Relaxed structures from a DFT study of the C11b WSi2(110) / 7.1 O atoms per nm² / C11b WSi2(110) junction

They can include metastable forms and reference structures, such as a clean host or a free molecule. Learned potentials proposed many of the starting structures, and made any amorphous part.

One of the parted halves (40 Si and 20 W atoms), relaxed in r2SCAN with the first 24 atoms held:
60
Lattice="9.0292 0 0 4.4599 7.8509 0 0 0 37" pbc="T T F"
Si 1.226 0.52 24.971
Si 5.741 0.52 24.971
W 3.484 1.834 24.971
W 7.999 1.834 24.971
Si 5.743 3.149 24.971
Si 10.257 3.149 24.971
Si 3.456 4.445 24.971
Si 7.971 4.445 24.971
W 5.714 5.76 24.971
W 10.229 5.76 24.971
Si 7.973 7.074 24.971
Si 12.487 7.074 24.971
Si 2.371 1.186 27.242
Si 6.885 1.186 27.242
Si 4.598 2.483 27.242
Si 9.113 2.483 27.242
W 2.342 3.797 27.242
W 6.857 3.797 27.242
Si 4.6 5.112 27.242
Si 9.115 5.112 27.242
Si 6.828 6.408 27.242
Si 11.343 6.408 27.242
W 4.572 7.723 27.242
W 9.087 7.723 27.242
Si 2.395 1.2 18.126
Si 6.909 1.199 18.126
Si 4.573 2.467 18.126
Si 9.088 2.467 18.125
Si 4.624 5.125 18.126
Si 9.139 5.125 18.126
Si 6.803 6.393 18.125
Si 11.318 6.393 18.126
W 2.341 3.796 18.281
W 6.856 3.796 18.281
W 4.571 7.722 18.281
W 9.085 7.721 18.281
Si 1.227 0.521 20.411
Si 5.742 0.52 20.411
Si 5.74 3.147 20.411
Si 10.255 3.147 20.411
Si 3.457 4.446 20.411
Si 7.972 4.446 20.411
Si 7.97 7.073 20.412
Si 12.485 7.072 20.411
W 3.484 1.833 20.464
W 7.998 1.834 20.464
W 5.714 5.759 20.464
W 10.229 5.759 20.464
Si 2.363 1.181 22.698
Si 6.877 1.181 22.698
Si 4.606 2.487 22.698
Si 9.12 2.487 22.698
W 2.342 3.796 22.715
W 6.856 3.797 22.715
Si 4.593 5.107 22.698
Si 9.107 5.107 22.698
Si 6.836 6.412 22.698
Si 11.35 6.412 22.698
W 4.572 7.722 22.715
W 9.087 7.722 22.715

One of the parted halves (1 O, 32 Si and 16 W atoms), relaxed in r2SCAN with the first 24 atoms held:
49
Lattice="9.0292 0 0 4.4599 7.8509 0 0 0 37" pbc="T T F"
Si 1.114 0.648 6.5
Si 5.629 0.648 6.5
W 3.372 1.963 6.5
W 7.887 1.963 6.5
Si 5.631 3.277 6.5
Si 10.145 3.277 6.5
Si 3.344 4.574 6.5
Si 7.858 4.574 6.5
W 5.602 5.888 6.5
W 10.117 5.888 6.5
Si 7.861 7.203 6.5
Si 12.375 7.203 6.5
W 0 0 8.771
W 4.515 0 8.771
Si 2.258 1.314 8.771
Si 6.773 1.314 8.771
Si 4.486 2.611 8.771
Si 9.001 2.611 8.771
W 2.23 3.925 8.771
W 6.745 3.925 8.771
Si 4.488 5.24 8.771
Si 9.003 5.24 8.771
Si 6.716 6.536 8.771
Si 11.231 6.536 8.771
W 3.368 1.974 10.985
W 7.887 1.958 11.011
Si 10.133 3.272 11.045
Si 3.357 4.584 11.045
W 5.609 5.887 11.011
Si 1.115 0.647 11.062
Si 5.63 0.663 11.066
Si 5.634 3.277 11.062
Si 7.871 4.585 11.055
W 10.113 5.898 11.057
Si 7.85 7.21 11.066
Si 12.362 7.199 11.056
W 4.491 0.045 13.209
W 2.288 3.831 13.153
W 6.801 3.938 13.193
W 13.455 7.81 13.193
Si 2.287 1.283 13.302
Si 6.79 1.355 13.344
Si 4.503 2.573 13.303
Si 6.678 6.544 13.344
Si 8.997 2.535 13.359
Si 4.561 5.209 13.359
Si 9.116 5.078 13.47
Si 11.32 6.36 13.47
O 9.782 6.471 14.477

One of the parted halves (4 O, 46 Si and 23 W atoms), relaxed in r2SCAN with the first 24 atoms held:
73
Lattice="9.0292 0 0 4.4599 7.8509 0 0 0 37" pbc="T T F"
Si 1.226 0.52 24.971
Si 5.741 0.52 24.971
W 3.484 1.834 24.971
W 7.999 1.834 24.971
Si 5.743 3.149 24.971
Si 10.257 3.149 24.971
Si 3.456 4.445 24.971
Si 7.971 4.445 24.971
W 5.714 5.76 24.971
W 10.229 5.76 24.971
Si 7.973 7.074 24.971
Si 12.487 7.074 24.971
Si 2.371 1.186 27.242
Si 6.885 1.186 27.242
Si 4.598 2.483 27.242
Si 9.113 2.483 27.242
W 2.342 3.797 27.242
W 6.857 3.797 27.242
Si 4.6 5.112 27.242
Si 9.115 5.112 27.242
Si 6.828 6.408 27.242
Si 11.343 6.408 27.242
W 4.572 7.723 27.242
W 9.087 7.723 27.242
O 3.881 0.692 14.553
O 13.032 7.713 14.833
O 6.649 6.828 15.236
O 4.698 5.278 15.399
Si 8.257 7.117 15.461
Si 3.322 4.438 15.73
Si 5.11 6.839 15.776
W 3.62 1.947 15.911
Si 10.377 3.018 15.89
W 10.161 5.636 16.029
W 7.162 0.01 16.071
Si 6.175 2.478 16.115
Si 8.136 3.908 16.057
Si 2.352 1.135 17.976
Si 9.142 2.443 18.006
Si 11.353 6.357 18.143
Si 6.834 1.245 18.211
Si 4.605 2.519 18.186
W 2.378 3.83 18.16
Si 4.654 5.09 18.226
Si 9.058 5.136 18.191
Si 6.807 6.392 18.201
W 4.541 7.667 18.177
W 9.047 7.726 18.151
W 6.859 3.823 18.3
Si 1.234 0.535 20.402
Si 5.725 0.515 20.408
W 3.47 1.835 20.433
W 7.993 1.825 20.427
Si 10.251 3.145 20.377
Si 3.463 4.45 20.442
W 10.239 5.759 20.446
Si 7.973 7.08 20.395
Si 12.484 7.068 20.411
Si 5.725 3.141 20.469
Si 7.992 4.447 20.461
W 5.715 5.768 20.479
Si 2.363 1.184 22.694
Si 6.885 1.182 22.684
Si 4.593 2.479 22.701
Si 9.119 2.484 22.698
W 2.338 3.798 22.704
W 6.858 3.794 22.717
Si 4.595 5.112 22.709
Si 9.115 5.111 22.705
Si 6.837 6.415 22.704
Si 11.349 6.415 22.705
W 4.573 7.728 22.71
W 9.087 7.721 22.706
